Relaxed structures from a DFT study of these cases:
- solid CH3GeNO (SMILES O=C=[N][GeH3]); molecular crystal, 4 formula units per primitive cell
- gaseous CH3GeNO (SMILES O=C=[N][GeH3]); 4 formula units per primitive cell

They can include metastable forms, forms that only their symmetry keeps from distorting, and reference structures, such as a clean host or a free molecule. Many lattices were held, and may come from another functional.

The crystal (CH3GeNO), relaxed in rev-vdW-DF2 with the lattice free:
{"group": "Pnma", "cell": {"a": 7.977, "b": 6.559, "c": 6.965}, "sites": [["C", "4c", 0.0015, 0.75, 0.3936], ["Ge", "4c", 0.2417, 0.75, 0.8032], ["H", "4c", 0.1888, 0.25, 0.0986], ["H", "8d", 0.1524, 0.5537, 0.8616], ["N", "4c", 0.0571, 0.25, 0.447], ["O", "4c", 0.0717, 0.75, 0.2423]]}

A free molecule (1 C, 1 Ge, 3 H, 1 N and 1 O atoms), relaxed in rev-vdW-DF2:
7
pbc="F F F"
H 0.433 -1.622 1.062
H -1.023 0.375 1.661
H -1.841 -1.332 -0.032
O 1.911 1.806 -1.377
C 1.035 1.072 -1.059
N 0.111 0.328 -0.826
Ge -0.627 -0.628 0.571

A free molecule (1 C, 1 Ge, 3 H, 1 N and 1 O atoms), relaxed in rev-vdW-DF2:
7
pbc="F F F"
H -1.147 1.212 -0.861
H -1.799 -0.074 1.234
H -0.006 1.711 1.356
O 1.815 -1.714 -1.607
C 1.198 -1.152 -0.765
N 0.616 -0.629 0.158
Ge -0.677 0.647 0.485
